Relaxed crystal structures

ScRh (Pm-3m), relaxed in PBE:
{"group": "Pm-3m", "cell": {"a": 3.229}, "sites": [["Sc", "1a", 0, 0, 0], ["Rh", "1b", 0.5, 0.5, 0.5]]}

YRh (Pm-3m), relaxed in PBE:
{"group": "Pm-3m", "cell": {"a": 3.434}, "sites": [["Y", "1a", 0, 0, 0], ["Rh", "1b", 0.5, 0.5, 0.5]]}

YIr (Pm-3m), relaxed in PBE:
{"group": "Pm-3m", "cell": {"a": 3.431}, "sites": [["Y", "1a", 0, 0, 0], ["Ir", "1b", 0.5, 0.5, 0.5]]}

ScRu (Pm-3m), relaxed in PBE:
{"group": "Pm-3m", "cell": {"a": 3.211}, "sites": [["Sc", "1a", 0, 0, 0], ["Ru", "1b", 0.5, 0.5, 0.5]]}

ScPd (Pm-3m), relaxed in PBE:
{"group": "Pm-3m", "cell": {"a": 3.315}, "sites": [["Sc", "1a", 0, 0, 0], ["Pd", "1b", 0.5, 0.5, 0.5]]}

YPt (Pm-3m), relaxed in PBE:
{"group": "Pm-3m", "cell": {"a": 3.5}, "sites": [["Y", "1a", 0, 0, 0], ["Pt", "1b", 0.5, 0.5, 0.5]]}

LuPt (Pm-3m), relaxed in PBE:
{"group": "Pm-3m", "cell": {"a": 3.432}, "sites": [["Lu", "1a", 0, 0, 0], ["Pt", "1b", 0.5, 0.5, 0.5]]}

LaRh (Pm-3m), relaxed in PBE:
{"group": "Pm-3m", "cell": {"a": 3.595}, "sites": [["La", "1a", 0, 0, 0], ["Rh", "1b", 0.5, 0.5, 0.5]]}

CeRh (Pm-3m), relaxed in PBE:
{"group": "Pm-3m", "cell": {"a": 3.489}, "sites": [["Ce", "1a", 0, 0, 0], ["Rh", "1b", 0.5, 0.5, 0.5]]}

SmRh (Pm-3m), no spin, relaxed in PBE:
{"group": "Pm-3m", "cell": {"a": 3.501}, "sites": [["Sm", "1a", 0, 0, 0], ["Rh", "1b", 0.5, 0.5, 0.5]]}

LaRu (Pm-3m), relaxed in PBE:
{"group": "Pm-3m", "cell": {"a": 3.562}, "sites": [["La", "1a", 0, 0, 0], ["Ru", "1b", 0.5, 0.5, 0.5]]}

LaRu (Pm-3m), no spin, relaxed in PBE:
{"group": "Pm-3m", "cell": {"a": 3.562}, "sites": [["La", "1a", 0, 0, 0], ["Ru", "1b", 0.5, 0.5, 0.5]]}

YRu (Pm-3m), relaxed in PBE:
{"group": "Pm-3m", "cell": {"a": 3.406}, "sites": [["Y", "1a", 0, 0, 0], ["Ru", "1b", 0.5, 0.5, 0.5]]}
